Relaxed surfaces of ErCrCoSi2 (P4/mmm)

Miller indices refer to the conventional cell with roughly a = 3.9 Å, c = 20.4 Å. A slab's termination, or an adsorbate's site, needn't be the most stable one. Unless it was free, the lattice is the bulk crystal's, which may come from another functional.

A (001) slab (4 Co, 4 Cr, 4 Er and 8 Si atoms), relaxed in r2SCAN with the first 10 atoms held:
20
Lattice="3.8779 0 0 0 3.8779 0 0 0 34.4105" pbc="T T F"
Er 1.939 1.939 12.415
Si 0 0 13.608
Cr 1.939 0 15.129
Cr 0 1.939 15.129
Si 1.939 1.939 16.639
Er 0 0 17.82
Si 1.939 1.939 19
Cr 1.939 0 20.51
Cr 0 1.939 20.51
Si 0 0 22.031
Er 0 0 7.937
Si 1.939 1.939 8.778
Co 1.939 0 10.019
Co 0 1.939 10.019
Si 0 0 11.222
Er 1.939 1.939 23.202
Si 0 0 24.449
Co 1.939 0 25.562
Co 0 1.939 25.562
Si 1.939 1.939 26.625

A (001) slab (8 Co, 8 Cr, 8 Er and 16 Si atoms), relaxed in r2SCAN:
40
Lattice="3.8779 0 0 0 7.7558 0 0 0 35.6392" pbc="T T F"
Er 0 0 8.044
Si 1.939 1.977 8.863
Si 1.939 5.779 8.863
Co 0 1.951 10.041
Co 0 5.805 10.041
Co 1.939 0 10.06
Co 1.939 3.878 10.066
Si 0 0 11.206
Si 0 3.878 11.204
Er 1.939 1.933 12.427
Er 1.939 5.822 12.427
Si 0 0 13.609
Si 0 3.878 13.612
Cr 1.939 0 15.133
Cr 0 1.937 15.129
Cr 1.939 3.878 15.129
Cr 0 5.819 15.129
Si 1.939 1.939 16.639
Si 1.939 5.817 16.639
Er 0 0 17.821
Er 0 3.878 17.818
Si 1.939 1.939 19
Si 1.939 5.816 19
Cr 1.939 0 20.51
Cr 0 1.941 20.51
Cr 1.939 3.878 20.506
Cr 0 5.814 20.51
Si 0 0 22.027
Si 0 3.878 22.03
Er 1.939 1.944 23.211
Er 1.939 5.811 23.211
Si 0 0 24.435
Si 0 3.878 24.433
Co 1.939 0 25.572
Co 0 1.927 25.598
Co 1.939 3.878 25.579
Co 0 5.829 25.598
Si 1.939 1.901 26.776
Si 1.939 5.855 26.776
Er 0 3.878 27.595

A (106) slab (20 Co, 20 Cr, 20 Er and 40 Si atoms), relaxed in r2SCAN:
100
Lattice="3.8779 0 0 0 30.9172 0 0 0 26.9969" pbc="T T F"
Cr 0 10.094 7.619
Si 0 7.575 7.709
Si 1.939 15.592 7.837
Cr 1.939 18.119 7.817
Co 1.939 2.346 7.944
Co 0 25.802 8.122
Si 1.939 0.162 8.231
Er 1.939 5.532 8.287
Si 0 23.614 8.327
Er 0 13.516 8.354
Si 0 3.234 8.562
Si 1.939 11.272 8.581
Er 1.939 21.469 8.74
Er 0 28.929 8.675
Cr 1.939 8.716 8.814
Si 0 19.259 8.811
Si 1.939 26.671 8.767
Cr 0 16.682 8.944
Co 0 0.949 9.038
Co 1.939 24.384 9.173
Cr 0 7.262 10.2
Cr 1.939 15.22 10.316
Si 0 4.794 10.394
Si 1.939 12.744 10.442
Co 1.939 30.399 10.355
Co 0 22.913 10.463
Si 1.939 28.175 10.72
Er 1.939 2.528 10.798
Si 0 20.681 10.782
Er 0 10.512 10.859
Er 0 25.933 10.995
Er 1.939 18.46 11.074
Si 0 0.254 11.191
Si 1.939 8.27 11.284
Si 1.939 23.679 11.305
Si 0 16.23 11.414
Cr 1.939 5.811 11.514
Cr 0 13.76 11.586
Co 0 28.944 11.589
Co 1.939 21.45 11.67
Cr 0 4.314 12.817
Cr 1.939 12.279 12.867
Co 0 20.014 12.92
Co 1.939 27.511 12.858
Si 0 1.853 12.987
Si 1.939 9.821 13.058
Si 1.939 25.291 13.178
Si 0 17.794 13.25
Er 1.939 30.52 13.392
Er 0 7.569 13.499
Er 0 23.028 13.498
Er 1.939 15.537 13.604
Si 0 28.262 13.745
Si 1.939 20.765 13.817
Si 1.939 5.318 13.94
Si 0 13.286 14.01
Cr 1.939 2.86 14.131
Co 1.939 18.545 14.137
Co 0 26.042 14.076
Cr 0 10.825 14.181
Co 1.939 24.607 15.326
Cr 0 1.379 15.411
Co 0 17.112 15.407
Cr 1.939 9.328 15.485
Si 0 29.826 15.582
Si 1.939 6.868 15.714
Si 1.939 22.378 15.69
Si 0 14.885 15.805
Er 1.939 27.596 15.922
Er 0 20.123 16
Er 0 4.627 16.138
Er 1.939 12.611 16.199
Si 0 25.375 16.213
Si 1.939 17.882 16.276
Co 0 23.143 16.532
Si 1.939 2.395 16.556
Si 0 10.345 16.604
Co 1.939 15.657 16.641
Cr 1.939 30.837 16.68
Cr 0 7.877 16.798
Co 1.939 21.672 17.823
Co 0 14.19 17.959
Cr 0 29.374 18.052
Cr 1.939 6.423 18.185
Si 1.939 19.386 18.228
Si 0 26.797 18.185
Er 0 17.128 18.321
Er 1.939 24.588 18.255
Si 1.939 3.866 18.417
Si 0 11.905 18.436
Er 0 1.622 18.643
Er 1.939 9.607 18.71
Si 0 22.442 18.668
Si 1.939 14.978 18.766
Co 0 20.255 18.873
Co 1.939 12.794 19.054
Cr 1.939 27.937 19.178
Si 1.939 30.463 19.159
Si 0 7.564 19.288
Cr 0 5.045 19.379
